Relaxed point defects in AlSiCN (P3m1)

Each is one defect in a periodic cell, named by the atoms that it adds and removes. Nearby atoms may have rearranged, and its site needn't be the most stable one. Unless it was free, the lattice is the bulk crystal's, which may come from another functional.

One interstitial Se atom (Al16C16N16SeSi16, charge -2), loosely relaxed in r2SCAN:
65
Lattice="7.7269 2.6767 -5.0218 -1.5454 8.03 -5.0218 7.7269 2.6767 5.0218" pbc="T T T"
Si 7.872 9.761 -7.599
Si 4.615 9.888 -7.588
C 4.662 8.091 -7.071
C 7.729 8.002 -6.95
C 9.323 10.764 -6.95
Al 4.796 8.193 -5.092
Al 9.238 5.325 -4.987
Al 6.035 5.577 -4.972
Al 1.748 7.968 -4.963
Al 7.795 8.05 -4.978
Al 9.314 10.683 -4.978
Al 12.396 10.795 -4.987
Al 2.915 5.485 -4.857
Se -0.547 7.484 -4.663
N 7.547 4.688 -4.358
N 3.454 7.302 -4.379
N 4.617 9.901 -4.388
N 12.103 12.578 -4.358
N 4.577 4.525 -4.345
N 9.325 7.143 -4.349
N 6.239 7.289 -4.319
N 7.744 9.835 -4.33
N 10.865 9.811 -4.348
N 1.4 6.359 -3.957
Si 1.561 4.487 -2.626
Si 7.679 4.487 -2.566
Si 10.817 4.467 -2.554
Si 3.103 7.156 -2.625
Si 4.602 9.836 -2.599
Si 13.929 9.857 -2.554
Si 4.618 4.501 -2.536
Si 6.187 7.21 -2.516
Si 9.29 7.156 -2.543
Si 12.33 7.186 -2.525
Si 7.732 9.841 -2.491
Si 10.836 9.835 -2.543
C 1.524 2.677 -1.953
C 4.6 2.719 -1.978
C 7.718 2.711 -1.955
C 9.259 5.345 -2.049
C 3.107 5.374 -1.976
C 6.152 5.407 -1.979
C 12.345 5.406 -1.964
C 7.763 8.032 -1.97
C 4.652 8.092 -1.953
C 13.879 8.064 -1.964
C 9.314 10.719 -1.97
C 10.802 8.069 -1.929
Al 14.698 5.82 -0.291
Al 9.237 5.178 -0.07
Al 4.615 2.724 0.008
Al 7.724 2.709 0.029
Al 3.113 5.371 0
Al 6.155 5.393 0.007
Al 12.122 5.413 0.05
Al 7.908 7.931 0.058
N 7.667 4.479 0.634
N 9.337 6.786 0.641
N 3.124 1.788 0.675
N 10.741 4.381 0.703
N 4.63 4.495 0.69
N 6.22 7.152 0.675
Si 7.716 4.525 2.422
Si 10.783 4.465 2.505
C 7.648 2.753 2.889

One interstitial Se atom (Al16C16N16SeSi16), loosely relaxed in r2SCAN:
65
Lattice="7.7269 2.6767 -5.0218 -1.5454 8.03 -5.0218 7.7269 2.6767 5.0218" pbc="T T T"
Si 7.619 9.765 -7.786
Si 4.581 9.825 -7.614
C 7.694 8.027 -7.096
C 4.672 8.064 -6.993
Se 8.716 10.622 -6.019
Al 6.165 5.38 -5.038
Al 9.205 5.439 -5.038
Al 4.693 8.066 -5.036
Al 7.733 8.116 -5.045
Al 10.802 8.088 -5.024
Al 12.33 10.695 -5.029
Al 1.527 8.049 -4.923
N -0.117 7.089 -4.536
N 3.175 7.095 -4.519
N 4.649 4.456 -4.376
N 7.704 4.489 -4.389
N 6.207 7.154 -4.378
N 9.255 7.211 -4.38
N 4.631 9.84 -4.376
N 12.292 12.471 -4.392
N 10.922 9.775 -4.188
N 7.588 9.771 -4.113
Al 9.343 10.734 -3.99
Si 10.817 4.567 -2.765
Si 3.165 7.119 -2.732
C 1.611 8.085 -2.727
Si 1.518 4.48 -2.595
Si 4.641 4.482 -2.573
Si 7.699 4.47 -2.597
Si 6.186 7.14 -2.575
Si 12.35 7.139 -2.573
Si 9.25 7.158 -2.574
Si 4.611 9.827 -2.578
Si 13.891 9.809 -2.592
Si 3.066 1.941 -2.402
Si 7.597 9.774 -2.377
Si 10.928 9.753 -2.408
C 7.654 2.678 -2.106
C 9.268 5.357 -2.065
C 1.471 2.73 -1.969
C 4.653 2.731 -1.96
C 12.328 5.348 -2.028
C 3.074 5.389 -2.033
C 6.17 5.37 -2.013
C 4.622 8.033 -2.028
C 7.711 7.987 -1.953
C 10.808 7.983 -1.968
C 13.876 8.04 -2.013
C 9.263 10.725 -1.99
Al 4.671 2.74 -0.017
Al 7.755 2.687 -0.033
Al 9.3 5.291 -0.027
Al 12.316 5.345 -0.002
Al 6.173 5.358 -0.013
Al 15.354 5.383 0.002
Al 7.702 7.961 -0.01
Al 10.82 7.974 -0.01
N 3.069 1.925 0.48
N 4.627 4.494 0.649
N 7.72 4.464 0.639
N 6.148 7.126 0.635
N 9.266 7.116 0.633
N 10.827 4.595 0.861
Si 7.696 4.477 2.454
C 7.643 2.721 3.076

One interstitial Se atom (Al16C16N16SeSi16, charge +2, atomic moments summing to 1.3 μB), loosely relaxed in r2SCAN:
65
Lattice="7.7269 2.6767 -5.0218 -1.5454 8.03 -5.0218 7.7269 2.6767 5.0218" pbc="T T T"
Si 7.612 9.725 -7.811
Si 4.598 9.803 -7.601
C 4.669 8.047 -6.997
C 7.719 8.057 -7.049
Se 8.581 11.133 -6.03
Al 6.16 5.365 -5.035
Al 9.205 5.412 -5.047
Al 1.538 8.033 -5.001
Al 4.667 8.044 -5.026
Al 7.712 8.049 -5.019
Al 10.816 8.048 -5.027
Al 12.345 10.698 -5.026
N -0.083 7.104 -4.535
N 3.128 7.115 -4.463
N 4.637 4.458 -4.374
N 7.704 4.473 -4.391
N 6.184 7.137 -4.374
N 9.261 7.18 -4.379
N 4.619 9.818 -4.374
N 12.321 12.478 -4.378
N 10.882 9.776 -4.264
N 7.63 9.749 -4.192
Al 9.316 10.673 -4.001
Si 10.839 4.604 -2.797
Si 3.17 7.09 -2.674
Si 1.533 4.484 -2.574
Si 4.643 4.473 -2.573
Si 7.693 4.481 -2.607
Si 6.174 7.123 -2.573
Si 12.367 7.143 -2.573
Si 9.259 7.179 -2.581
C 1.558 8.015 -2.598
Si 4.609 9.812 -2.576
Si 13.905 9.808 -2.572
Si 3.077 1.914 -2.41
Si 10.933 9.745 -2.443
Si 7.604 9.759 -2.412
C 7.711 2.672 -2.07
C 9.269 5.372 -2.075
C 1.489 2.721 -1.983
C 4.665 2.714 -1.975
C 12.334 5.346 -2.029
C 3.083 5.366 -2.015
C 6.173 5.357 -2.008
C 4.619 8.028 -2.015
C 7.705 7.986 -1.972
C 10.818 7.989 -1.975
C 13.895 8.037 -2.009
C 9.268 10.707 -2.023
Al 4.677 2.729 -0.029
Al 7.704 2.671 0.019
Al 6.171 5.358 -0.007
Al 9.261 5.381 0.024
Al 12.34 5.355 0.002
Al 15.369 5.381 -0.024
Al 7.7 7.97 -0.026
Al 10.821 7.995 -0.004
N 3.079 1.872 0.481
N 7.723 4.463 0.638
N 9.259 7.152 0.649
N 4.632 4.476 0.65
N 6.165 7.132 0.651
N 10.824 4.577 0.831
Si 7.704 4.473 2.453
C 7.658 2.702 3.04

One interstitial Se atom (Al16C16N16SeSi16, charge +4), loosely relaxed in r2SCAN:
65
Lattice="7.7269 2.6767 -5.0218 -1.5454 8.03 -5.0218 7.7269 2.6767 5.0218" pbc="T T T"
Si 4.548 9.762 -7.514
Si 7.745 9.74 -7.448
C 9.306 10.713 -7.103
C 4.621 8.017 -6.969
C 7.72 7.971 -7.004
Al 7.717 7.96 -5.057
Al 9.313 10.718 -5.078
Al 3.109 5.343 -4.993
Al 6.164 5.361 -5.02
Al 4.659 8.028 -4.985
Al 10.825 8.047 -4.98
Al 12.371 10.719 -4.988
Al 9.284 5.442 -4.823
N 7.733 9.784 -4.58
N 6.189 7.135 -4.359
N 4.646 4.459 -4.348
N 7.702 4.534 -4.293
N 0.011 7.062 -4.269
N 3.176 7.096 -4.299
N 9.278 7.195 -4.339
Al 1.626 8.016 -4.302
N 4.66 9.831 -4.347
N 10.802 9.84 -4.329
N 12.299 12.466 -4.306
Al 7.673 2.673 -4.216
Si 7.734 9.668 -2.862
Si 4.645 4.465 -2.552
Si 6.183 7.135 -2.562
Si 12.358 7.155 -2.56
Si 13.888 9.808 -2.564
Si 1.552 4.499 -2.546
Si 10.847 4.542 -2.484
Si 7.709 4.563 -2.478
Si 3.186 7.09 -2.489
Si 9.285 7.17 -2.538
Si 4.617 9.797 -2.539
Si 10.848 9.782 -2.522
C 6.288 10.731 -2.251
C 9.165 10.729 -2.2
C 7.706 2.683 -2.091
C 1.538 2.578 -2.021
C 4.614 2.679 -1.976
C 3.095 5.326 -1.952
C 6.154 5.377 -1.973
C 9.282 5.391 -1.992
C 12.403 5.383 -1.978
C 4.668 8.045 -1.956
C 7.728 8.038 -2.026
C 10.814 8.035 -1.963
C 13.903 8.03 -2.011
Al 7.7 2.691 -0.06
Al 4.647 2.702 0.026
Al 6.129 5.395 -0.013
Al 9.278 5.392 -0.029
Al 12.402 5.393 -0.014
Al 7.721 8.012 -0.008
N 7.71 4.495 0.542
N 10.832 4.487 0.561
N 3.125 1.845 0.726
N 4.631 4.475 0.669
N 9.278 7.129 0.69
N 6.176 7.154 0.666
Si 7.633 4.538 2.275
Si 10.891 4.526 2.3
Se 9.242 3.346 3.909

One interstitial Se atom (Al16C16N16SeSi16, charge -1, atomic moments summing to 0.2 μB), loosely relaxed in r2SCAN:
65
Lattice="7.7269 2.6767 -5.0218 -1.5454 8.03 -5.0218 7.7269 2.6767 5.0218" pbc="T T T"
Si 7.587 9.746 -7.793
Si 4.59 9.818 -7.616
C 7.688 8.021 -7.097
C 4.67 8.064 -6.995
Se 8.736 10.596 -6.029
Al 7.737 8.117 -5.052
Al 6.164 5.38 -5.038
Al 9.205 5.44 -5.036
Al 4.694 8.066 -5.038
Al 10.796 8.089 -5.026
Al 12.328 10.697 -5.03
Al 1.527 8.046 -4.914
N -0.12 7.086 -4.542
N 3.181 7.093 -4.518
N 4.648 4.453 -4.38
N 7.704 4.488 -4.379
N 6.21 7.156 -4.382
N 9.252 7.209 -4.375
N 4.632 9.841 -4.371
N 12.287 12.471 -4.39
N 10.919 9.776 -4.182
N 7.588 9.768 -4.113
Al 9.335 10.741 -3.993
Si 10.822 4.59 -2.767
Si 3.184 7.114 -2.734
C 1.618 8.092 -2.733
Si 1.515 4.485 -2.578
Si 4.639 4.5 -2.577
Si 7.703 4.47 -2.577
Si 6.176 7.132 -2.58
Si 9.261 7.147 -2.575
Si 12.341 7.133 -2.58
Si 4.611 9.833 -2.564
Si 13.888 9.819 -2.598
Si 3.061 1.94 -2.405
Si 7.601 9.78 -2.377
Si 10.925 9.754 -2.397
C 7.652 2.677 -2.103
C 9.272 5.355 -2.058
C 1.471 2.731 -1.966
C 4.653 2.735 -1.968
C 3.072 5.39 -2.031
C 6.173 5.369 -2.011
C 12.334 5.354 -2.026
C 4.629 8.041 -2.026
C 7.712 7.985 -1.958
C 10.807 7.981 -1.969
C 13.874 8.041 -2.017
C 9.263 10.729 -1.993
Al 4.671 2.741 -0.022
Al 7.762 2.689 -0.037
Al 9.295 5.291 -0.026
Al 12.315 5.343 -0.008
Al 6.176 5.352 -0.016
Al 15.35 5.38 0.003
Al 7.7 7.959 -0.013
Al 10.82 7.975 -0.011
N 3.071 1.925 0.476
N 4.625 4.494 0.643
N 7.719 4.463 0.648
N 6.146 7.121 0.629
N 9.264 7.117 0.641
N 10.825 4.6 0.856
Si 7.702 4.473 2.458
C 7.648 2.723 3.078

One interstitial Se atom (Al16C16N16SeSi16, charge +1, atomic moments summing to 0.7 μB), loosely relaxed in r2SCAN:
65
Lattice="7.7269 2.6767 -5.0218 -1.5454 8.03 -5.0218 7.7269 2.6767 5.0218" pbc="T T T"
Si 7.607 9.758 -7.81
Si 4.593 9.817 -7.608
C 7.717 8.069 -7.055
C 4.675 8.059 -6.987
Se 8.717 11.016 -5.99
Al 6.159 5.366 -5.036
Al 9.201 5.422 -5.042
Al 1.526 8.042 -4.973
Al 4.676 8.056 -5.025
Al 7.713 8.067 -5.02
Al 10.819 8.055 -5.025
Al 12.343 10.693 -5.025
N -0.102 7.096 -4.545
N 3.14 7.109 -4.487
N 4.638 4.456 -4.373
N 7.7 4.476 -4.391
N 6.188 7.138 -4.373
N 9.26 7.197 -4.388
N 4.631 9.829 -4.377
N 12.306 12.471 -4.388
N 10.932 9.749 -4.211
N 7.617 9.752 -4.173
Al 9.36 10.658 -3.986
Si 10.806 4.593 -2.786
Si 3.155 7.101 -2.698
C 1.552 8.029 -2.659
Si 1.524 4.484 -2.582
Si 4.641 4.474 -2.57
Si 7.698 4.477 -2.601
Si 6.173 7.126 -2.571
Si 12.357 7.139 -2.572
Si 9.248 7.172 -2.586
Si 4.605 9.821 -2.581
Si 13.904 9.818 -2.573
Si 3.067 1.92 -2.408
Si 10.947 9.739 -2.417
Si 7.597 9.767 -2.409
C 7.687 2.672 -2.084
C 9.256 5.388 -2.082
C 1.476 2.726 -1.973
C 4.657 2.719 -1.97
C 12.323 5.342 -2.032
C 3.078 5.375 -2.022
C 6.17 5.359 -2.006
C 4.611 8.03 -2.022
C 7.701 7.99 -1.971
C 10.811 7.981 -1.965
C 13.886 8.042 -2.01
C 9.268 10.709 -2.009
Al 4.678 2.729 -0.025
Al 7.739 2.681 -0.02
Al 9.276 5.336 -0.019
Al 12.325 5.347 0.002
Al 6.174 5.357 -0.004
Al 15.358 5.38 -0.02
Al 7.703 7.966 -0.026
Al 10.815 7.982 -0.003
N 3.075 1.894 0.478
N 7.72 4.464 0.636
N 9.257 7.132 0.644
N 4.633 4.476 0.651
N 6.167 7.132 0.65
N 10.819 4.585 0.849
Si 7.701 4.476 2.448
C 7.649 2.712 3.049

One interstitial Se atom (Al16C16N16SeSi16, charge +3, atomic moments summing to 0.7 μB), loosely relaxed in r2SCAN:
65
Lattice="7.7269 2.6767 -5.0218 -1.5454 8.03 -5.0218 7.7269 2.6767 5.0218" pbc="T T T"
Si 7.813 9.751 -7.741
Si 4.627 9.808 -7.609
C 9.324 10.675 -7.109
C 4.653 8.05 -7.038
C 7.714 8.053 -7.021
Al 6.073 5.416 -5.072
Al 1.615 7.99 -5.039
Al 4.654 8.038 -5.045
Al 7.721 8.033 -5.021
Al 10.837 8.03 -5.004
Al 9.309 10.684 -5.025
Al 12.371 10.69 -5.006
N 7.682 4.489 -4.664
N 0.04 7.1 -4.481
N 4.618 4.449 -4.375
N 3.145 7.107 -4.385
N 9.28 7.114 -4.387
N 6.183 7.159 -4.375
N 10.832 9.805 -4.366
N 12.383 12.495 -4.391
N 4.596 9.779 -4.321
N 7.78 9.776 -4.301
Al 6.159 10.682 -4.178
Si 7.59 4.54 -2.953
Si 10.912 4.417 -2.714
Si 4.626 4.456 -2.581
Si 3.156 7.1 -2.587
Si 6.18 7.147 -2.581
Si 9.273 7.144 -2.582
Si 12.348 7.135 -2.585
Si 10.844 9.798 -2.57
Si 13.902 9.828 -2.585
Si 3.199 1.729 -2.498
Si 1.565 4.567 -2.498
Si 4.555 9.745 -2.498
Si 7.83 9.747 -2.494
C 7.805 2.757 -2.345
C 9.237 5.238 -2.33
C 1.579 2.695 -2.08
C 6.186 5.349 -2.076
C 6.183 10.671 -2.078
C 4.686 2.689 -1.996
C 3.121 5.355 -1.97
C 12.337 5.351 -2
C 4.65 8.002 -1.972
C 7.741 7.978 -1.996
C 10.809 8.004 -2.016
C 13.828 8.076 -1.977
C 9.318 10.681 -1.974
Se 8.788 3.83 -1.08
Al 1.599 2.692 -0.066
Al 6.195 10.653 -0.062
Al 4.688 2.694 -0.027
Al 6.162 5.365 -0.027
Al 12.356 5.357 -0.002
Al 7.737 7.975 -0.028
Al 10.82 8.012 -0.023
N 3.14 1.769 0.545
N 4.646 4.453 0.639
N 6.192 7.134 0.638
N 10.875 4.433 0.716
N 9.284 7.193 0.701
Al 9.286 5.388 0.835
N 7.604 4.538 0.879
Si 7.642 4.512 2.676
